Relaxed crystal structures

BaLa2In2O7 (P42/mnm), relaxed in r2SCAN:
{"group": "P4_2/mnm", "cell": {"a": 5.942, "c": 20.798}, "sites": [["Ba", "4f", 0.2421, 0.2421, 0], ["La", "8j", 0.2257, 0.2257, 0.1846], ["In", "8j", 0.2424, 0.2424, 0.3989], ["O", "4e", 0, 0, 0.0914], ["O", "4e", 0, 0, 0.3679], ["O", "4g", 0.2969, 0.7031, 0], ["O", "8h", 0, 0.5, 0.1131], ["O", "8j", 0.3136, 0.3136, 0.29]]}

Cs2BaNb2O7 (Fmm2), relaxed in r2SCAN:
{"group": "Fmm2", "cell": {"a": 23.798, "b": 5.805, "c": 5.823}, "sites": [["Ba", "4a", 0, 0, 0], ["Cs", "8d", 0.1906, 0, 1.006], ["Nb", "8d", 0.089, 0, 0.4878], ["O", "4a", 0, 0, 0.5231], ["O", "8d", 0.1658, 0, 0.5174], ["O", "16e", 0.083, 0.2463, 0.2678]]}

Rb2BaTa2O7 (I4/mmm), relaxed in LDA:
{"group": "I4/mmm", "cell": {"a": 3.984, "c": 22.197}, "sites": [["Rb", "4e", 0, 0, 0.1934], ["Ba", "2a", 0, 0, 0], ["Ta", "4e", 0, 0, 0.4042], ["O", "2b", 0, 0, 0.5], ["O", "4e", 0, 0, 0.3213], ["O", "8g", 0, 0.5, 0.0884]]}
